Relaxed surfaces of GeRh3Sb3Ti2 (P3m1)

Miller indices refer to the conventional cell with roughly a = 4.3 Å, c = 10.6 Å. A slab's termination, or an adsorbate's site, needn't be the most stable one. Unless it was free, the lattice is the bulk crystal's, which may come from another functional.

A (0001) slab (1 Ge, 3 Rh, 3 Sb and 2 Ti atoms), relaxed in RPBE with the first 3 atoms held:
9
Lattice="4.3836 0 0 -2.1918 3.7963 0 0 0 23.6568" pbc="T T F"
Ti 0 2.531 11.009
Rh 2.192 1.265 11.889
Sb 0 0 12.78
Ge 0 0 7.551
Rh 0 2.531 8.445
Sb 2.192 1.265 9.261
Ti 2.192 1.265 14.606
Rh 0 0 15.412
Sb 0 2.531 16.196

A (0001) slab with O added as an adsorbate (3 Ge, 1 O, 9 Rh, 9 Sb and 6 Ti atoms), relaxed in RPBE with the first 18 atoms held:
28
Lattice="0 7.5925 0 -6.5753 3.7963 0 0 0 23.6568" pbc="T T F"
Sb -4.384 2.531 6.211
Sb 0 2.531 6.211
Sb -2.192 6.327 6.211
Rh 0 0 6.995
Rh -2.192 3.796 6.995
Rh -4.384 7.593 6.995
Ti -2.192 1.265 7.801
Ti -4.384 5.062 7.801
Ti 0 5.062 7.801
Sb 0 0 9.627
Sb -2.192 3.796 9.627
Sb -4.384 7.593 9.627
Rh -2.192 1.265 10.517
Rh -4.384 5.062 10.517
Rh 0 5.062 10.517
Ti -4.384 2.531 11.397
Ti 0 2.531 11.397
Ti -2.192 6.327 11.397
Sb -4.453 5.102 13.104
Sb -2.192 1.269 13.166
Sb -0.003 5.06 13.166
Rh -4.388 2.573 14.022
Rh -2.231 6.31 14.022
Rh -6.536 6.304 14.079
Ge -0.005 7.53 14.912
Ge -4.332 7.628 14.912
Ge -2.48 3.963 15.205
O -1.043 3.133 15.805

A (0001) slab with O added as an adsorbate (3 Ge, 1 O, 9 Rh, 9 Sb and 6 Ti atoms), relaxed in RPBE with the first 18 atoms held:
28
Lattice="0 7.5925 0 -6.5753 3.7963 0 0 0 23.6568" pbc="T T F"
Sb -4.384 2.531 6.211
Sb 0 2.531 6.211
Sb -2.192 6.327 6.211
Rh 0 0 6.995
Rh -2.192 3.796 6.995
Rh -4.384 7.593 6.995
Ti -2.192 1.265 7.801
Ti -4.384 5.062 7.801
Ti 0 5.062 7.801
Sb 0 0 9.627
Sb -2.192 3.796 9.627
Sb -4.384 7.593 9.627
Rh -2.192 1.265 10.517
Rh -4.384 5.062 10.517
Rh 0 5.062 10.517
Ti -4.384 2.531 11.397
Ti 0 2.531 11.397
Ti -2.192 6.327 11.397
Sb -4.396 5.069 13.08
Sb -2.179 8.787 13.196
Sb -6.508 8.882 13.196
Rh -0.009 2.536 13.929
Rh -4.307 2.63 13.959
Rh -2.239 6.211 13.959
Ge -2.185 3.792 14.836
Ge -6.098 4.105 15.371
Ge -4.412 7.024 15.371
O -5.464 5.685 16.192

A (0001) slab with CO added as an adsorbate (1 C, 3 Ge, 1 O, 9 Rh, 9 Sb and 6 Ti atoms), relaxed in RPBE with the first 18 atoms held:
29
Lattice="0 7.5925 0 -6.5753 3.7963 0 0 0 23.6568" pbc="T T F"
Sb -4.384 2.531 6.211
Sb 0 2.531 6.211
Sb -2.192 6.327 6.211
Rh 0 0 6.995
Rh -2.192 3.796 6.995
Rh -4.384 7.593 6.995
Ti -2.192 1.265 7.801
Ti -4.384 5.062 7.801
Ti 0 5.062 7.801
Sb 0 0 9.627
Sb -2.192 3.796 9.627
Sb -4.384 7.593 9.627
Rh -2.192 1.265 10.517
Rh -4.384 5.062 10.517
Rh 0 5.062 10.517
Ti -4.384 2.531 11.397
Ti 0 2.531 11.397
Ti -2.192 6.327 11.397
Sb -2.088 1.326 13.161
Sb 0 4.942 13.161
Sb -4.488 5.122 13.161
Rh -4.384 2.531 13.896
Rh -2.192 6.327 13.896
Rh 0 2.531 14.366
Ge -2.38 3.905 14.942
Ge 0 7.377 14.943
Ge -4.196 7.701 14.942
C 0 2.535 16.281
O 0 2.538 17.445

A (0001) slab with CO added as an adsorbate (1 C, 3 Ge, 1 O, 9 Rh, 9 Sb and 6 Ti atoms), relaxed in RPBE with the first 18 atoms held:
29
Lattice="0 7.5925 0 -6.5753 3.7963 0 0 0 23.6568" pbc="T T F"
Ge 0 0 6.301
Ge -2.192 3.796 6.301
Ge -4.384 7.593 6.301
Rh -4.384 2.531 7.195
Rh 0 2.531 7.195
Rh -2.192 6.327 7.195
Sb -2.192 1.265 8.011
Sb -4.384 5.062 8.011
Sb 0 5.062 8.011
Ti -4.384 2.531 9.759
Ti 0 2.531 9.759
Ti -2.192 6.327 9.759
Rh -2.192 1.265 10.639
Rh -4.384 5.062 10.639
Rh 0 5.062 10.639
Sb 0 0 11.53
Sb -2.192 3.796 11.53
Sb -4.384 7.593 11.53
Ti -2.172 1.254 13.328
Ti -4.404 5.05 13.328
Ti 0 5.085 13.328
Rh -2.192 3.796 14.115
Rh -4.384 7.593 14.115
Rh 0 0 14.376
Sb -4.265 2.462 15.03
Sb 0 2.668 15.03
Sb -2.311 6.258 15.03
C 0 0 16.279
O 0 0 17.442

A (0001) slab (3 Ge, 9 Rh, 9 Sb and 6 Ti atoms), relaxed in RPBE with the first 18 atoms held:
27
Lattice="0 7.5925 0 -6.5753 3.7963 0 0 0 23.6568" pbc="T T F"
Sb -4.384 2.531 6.211
Sb 0 2.531 6.211
Sb -2.192 6.327 6.211
Rh 0 0 6.995
Rh -2.192 3.796 6.995
Rh -4.384 7.593 6.995
Ti -2.192 1.265 7.801
Ti -4.384 5.062 7.801
Ti 0 5.062 7.801
Sb 0 0 9.627
Sb -2.192 3.796 9.627
Sb -4.384 7.593 9.627
Rh -2.192 1.265 10.517
Rh -4.384 5.062 10.517
Rh 0 5.062 10.517
Ti -4.384 2.531 11.397
Ti 0 2.531 11.397
Ti -2.192 6.327 11.397
Sb -2.192 1.265 13.146
Sb -4.384 5.062 13.146
Sb 0 5.062 13.146
Rh -4.384 2.531 13.969
Rh 0 2.531 13.969
Rh -2.192 6.327 13.969
Ge 0 0 14.856
Ge -2.192 3.796 14.856
Ge -4.383 7.593 14.856
